Relaxed structures: Fm-3m BaTe(100) on I-42d CuInSe2(110)

6 cells of BaTe(100) on 3 of CuInSe2(110), with [001] along [1-11]; the film is strained by +1.2% and −4.7% in the plane and +0.7% along its normal. The learned potential PET-MAD placed the film on the substrate, for up to three pairs of terminations. DFT then relaxed up to 6 Å on each side of the interface, with the rest of the substrate held and the rest of the film rigid, and the same atoms of each slab alone.

The interface (36 Ba, 33 Cu, 33 In, 66 Se and 36 Te atoms), relaxed in r2SCAN+rVV10:
204
Lattice="7.1032 0 0 -0.067 20.0671 0 0 0 56" pbc="T T F"
Se 2.552 0.927 7.342
Se 0.162 7.616 7.342
Se 4.876 14.305 7.342
Se 4.715 4.078 7.509
Se 2.325 10.767 7.509
Se 7.038 17.456 7.509
Cu 2.667 3.074 8.23
In 5.195 6.515 8.213
Cu 0.277 9.763 8.23
In 2.805 13.204 8.213
Cu 4.99 16.452 8.23
In 0.415 19.893 8.213
Cu 3.309 0.126 9.451
Cu 0.919 6.815 9.451
Cu 5.632 13.504 9.451
Se 1.193 4.343 9.554
Se 5.906 11.032 9.554
Se 3.516 17.721 9.554
In 5.916 3.265 9.656
In 3.526 9.954 9.656
In 1.136 16.643 9.656
Se 5.732 0.689 9.786
Se 3.342 7.378 9.786
Se 0.952 14.067 9.786
Se 2.285 0.762 11.555
Se 6.998 7.451 11.555
Se 4.608 14.14 11.555
In 2.359 3.377 11.678
Cu 4.705 6.684 11.662
In -0.031 10.066 11.678
Cu 2.314 13.372 11.662
In 4.682 16.756 11.678
Cu 7.028 20.061 11.662
Se 4.801 4.273 11.812
Se 2.411 10.962 11.812
Se 0.021 17.651 11.812
Se 5.988 0.937 13.603
Se 3.598 7.626 13.603
Se 1.207 14.315 13.603
In 3.552 0 13.726
Cu 5.908 3.345 13.726
In 1.161 6.689 13.726
Cu 3.518 10.034 13.726
In 5.875 13.378 13.726
Cu 1.128 16.723 13.726
Se 1.099 4.08 13.85
Se 5.812 10.769 13.85
Se 3.422 17.458 13.85
Se 4.65 4.08 15.649
Se 2.26 10.769 15.649
Se 6.973 17.458 15.649
In 0 0 15.772
Cu 2.357 3.345 15.772
In 4.713 6.689 15.772
Cu -0.034 10.034 15.772
In 2.323 13.378 15.772
Cu 4.68 16.723 15.772
Se 2.436 0.937 15.896
Se 0.046 7.626 15.896
Se 4.759 14.315 15.896
Se 1.241 4.282 17.694
Se 5.954 10.971 17.694
Se 3.564 17.66 17.694
Cu 3.552 0 17.818
In 5.908 3.345 17.818
Cu 1.161 6.689 17.818
In 3.518 10.034 17.818
Cu 5.875 13.378 17.818
In 1.128 16.723 17.818
Se 5.845 0.735 17.941
Se 3.455 7.424 17.941
Se 1.065 14.113 17.941
Se 2.294 0.735 19.74
Se 7.007 7.424 19.74
Se 4.617 14.113 19.74
Cu 0 0 19.863
In 2.357 3.345 19.863
Cu 4.713 6.689 19.863
In -0.034 10.034 19.863
Cu 2.323 13.378 19.863
In 4.68 16.723 19.863
Se 4.793 4.282 19.987
Se 2.403 10.971 19.987
Se 0.012 17.66 19.987
Se 5.988 0.937 21.785
Se 3.598 7.626 21.785
Se 1.207 14.315 21.785
In 3.552 0 21.909
Cu 5.908 3.345 21.909
In 1.161 6.689 21.909
Cu 3.518 10.034 21.909
In 5.875 13.378 21.909
Cu 1.128 16.723 21.909
Se 1.099 4.08 22.033
Se 5.812 10.769 22.033
Se 3.422 17.458 22.033
Se 4.599 4.151 23.768
Se 6.923 17.441 23.784
Se 2.324 10.728 23.874
In 2.307 13.326 23.936
Se 2.345 1.04 23.969
Cu 2.308 3.451 24.02
In 4.709 6.755 24.023
Cu -0.031 10.089 24.027
Cu 4.645 16.663 24.001
In 6.996 20.058 23.951
Se 0.072 7.658 24.07
Se 4.76 14.246 24.115
Se 3.347 17.952 25.589
Cu 3.389 0.275 25.948
In 5.826 3.404 25.925
Se 1.164 4.321 25.929
In 1.134 16.719 25.946
Se 5.722 0.804 26.027
Cu 1.258 6.758 25.957
In 3.726 10.012 25.988
Se 6.145 10.993 26.09
Se 1.042 14.117 26.098
Cu 5.769 13.395 26.212
Se 3.551 7.426 26.289
In 4.944 16.416 26.816
Cu 2.81 13.292 27.397
Cu 0.189 19.898 27.37
Se 0.01 7.298 27.916
Se 2.336 0.617 28.005
Se 4.586 4.228 28.028
Se 6.915 17.654 27.965
In 2.151 3.164 28.062
Se 2.651 11.045 28.133
In 0.334 9.802 28.167
Se 4.729 14.318 28.184
Cu 4.85 6.629 28.388
Te 1.206 3.281 30.797
Ba 0.817 6.617 30.954
Te 4.338 6.598 30.99
Ba 4.154 9.94 31.031
Ba 1.11 13.31 31.009
Ba 4.877 16.519 31.013
Ba 1.261 19.845 30.994
Ba 4.773 3.137 31.057
Te 0.498 9.976 31.092
Te 4.855 19.892 31.112
Te 1.371 16.547 31.204
Te 4.639 13.162 31.343
Te 0.985 6.566 34.502
Ba 4.54 6.572 34.533
Ba 1.156 3.221 34.586
Te 4.708 3.231 34.55
Ba 0.897 9.918 34.632
Te 4.435 9.889 34.567
Te 1.06 13.233 34.559
Ba 1.163 16.596 34.598
Te 4.723 16.59 34.59
Ba 4.702 19.916 34.551
Te 1.154 19.975 34.555
Ba 4.606 13.256 34.659
Te 1.095 3.217 38.099
Ba 4.647 3.217 38.099
Ba 1.084 6.562 38.099
Te 4.636 6.562 38.099
Te 1.073 9.906 38.099
Ba 4.625 9.906 38.099
Ba 1.062 13.251 38.099
Te 4.613 13.251 38.099
Te 1.051 16.595 38.099
Ba 4.602 16.595 38.099
Ba 1.04 19.94 38.099
Te 4.591 19.94 38.099
Ba 1.095 3.217 41.632
Te 4.647 3.217 41.632
Te 1.084 6.562 41.632
Ba 4.636 6.562 41.632
Ba 1.073 9.906 41.632
Te 4.625 9.906 41.632
Te 1.062 13.251 41.632
Ba 4.613 13.251 41.632
Ba 1.051 16.595 41.632
Te 4.602 16.595 41.632
Te 1.04 19.94 41.632
Ba 4.591 19.94 41.632
Te 1.098 3.222 45.142
Te 4.639 6.567 45.142
Te 1.076 9.911 45.142
Te 4.616 13.256 45.142
Te 1.054 16.6 45.142
Te 4.594 19.945 45.142
Ba 4.653 3.22 45.168
Ba 1.09 6.564 45.168
Ba 4.63 9.909 45.168
Ba 1.067 13.253 45.168
Ba 4.608 16.598 45.168
Ba 1.045 19.942 45.168
Ba 1.1 3.221 48.58
Ba 4.641 6.566 48.58
Ba 1.078 9.91 48.58
Ba 4.619 13.255 48.58
Ba 1.056 16.599 48.58
Ba 4.596 19.944 48.58
Te 4.655 3.223 48.669
Te 1.092 6.568 48.669
Te 4.632 9.912 48.669
Te 1.07 13.257 48.669
Te 4.61 16.601 48.669
Te 1.047 19.946 48.669

The strained slab of Fm-3m BaTe(100) alone (36 Ba and 36 Te atoms), relaxed in r2SCAN+rVV10:
72
Lattice="7.1032 0 0 -0.067 20.0671 0 0 0 30.72" pbc="T T F"
Te 1.106 3.214 6.557
Ba 4.655 3.213 6.646
Ba 1.092 6.557 6.646
Te 4.646 6.559 6.557
Te 1.083 9.903 6.557
Ba 4.633 9.902 6.646
Ba 1.07 13.246 6.646
Te 4.624 13.248 6.557
Te 1.061 16.592 6.557
Ba 4.61 16.591 6.646
Ba 1.047 19.935 6.646
Te 4.601 19.937 6.557
Ba 1.101 3.211 10.057
Te 4.655 3.213 10.084
Te 1.092 6.557 10.084
Ba 4.642 6.556 10.057
Ba 1.079 9.9 10.057
Te 4.632 9.902 10.084
Te 1.07 13.246 10.084
Ba 4.619 13.245 10.057
Ba 1.057 16.589 10.057
Te 4.61 16.591 10.084
Te 1.047 19.936 10.084
Ba 4.597 19.934 10.057
Te 1.1 3.209 13.593
Ba 4.652 3.209 13.593
Ba 1.089 6.554 13.593
Te 4.641 6.554 13.593
Te 1.078 9.898 13.593
Ba 4.63 9.898 13.593
Ba 1.067 13.243 13.593
Te 4.618 13.243 13.593
Te 1.056 16.587 13.593
Ba 4.607 16.587 13.593
Ba 1.044 19.932 13.593
Te 4.596 19.932 13.593
Ba 1.1 3.209 17.126
Te 4.652 3.209 17.126
Te 1.089 6.554 17.126
Ba 4.641 6.554 17.126
Ba 1.078 9.898 17.126
Te 4.63 9.898 17.126
Te 1.067 13.243 17.126
Ba 4.618 13.243 17.126
Ba 1.056 16.587 17.126
Te 4.607 16.587 17.126
Te 1.044 19.932 17.126
Ba 4.596 19.932 17.126
Te 1.103 3.214 20.636
Te 4.644 6.559 20.636
Te 1.081 9.903 20.636
Te 4.621 13.248 20.636
Te 1.058 16.592 20.636
Te 4.599 19.937 20.636
Ba 4.657 3.212 20.661
Ba 1.095 6.556 20.661
Ba 4.635 9.901 20.661
Ba 1.072 13.245 20.661
Ba 4.613 16.59 20.661
Ba 1.05 19.934 20.661
Ba 1.105 3.213 24.074
Ba 4.646 6.558 24.074
Ba 1.083 9.902 24.074
Ba 4.623 13.246 24.074
Ba 1.06 16.591 24.074
Ba 4.601 19.936 24.074
Te 4.66 3.215 24.163
Te 1.097 6.56 24.163
Te 4.637 9.904 24.163
Te 1.074 13.249 24.163
Te 4.615 16.593 24.163
Te 1.052 19.938 24.163
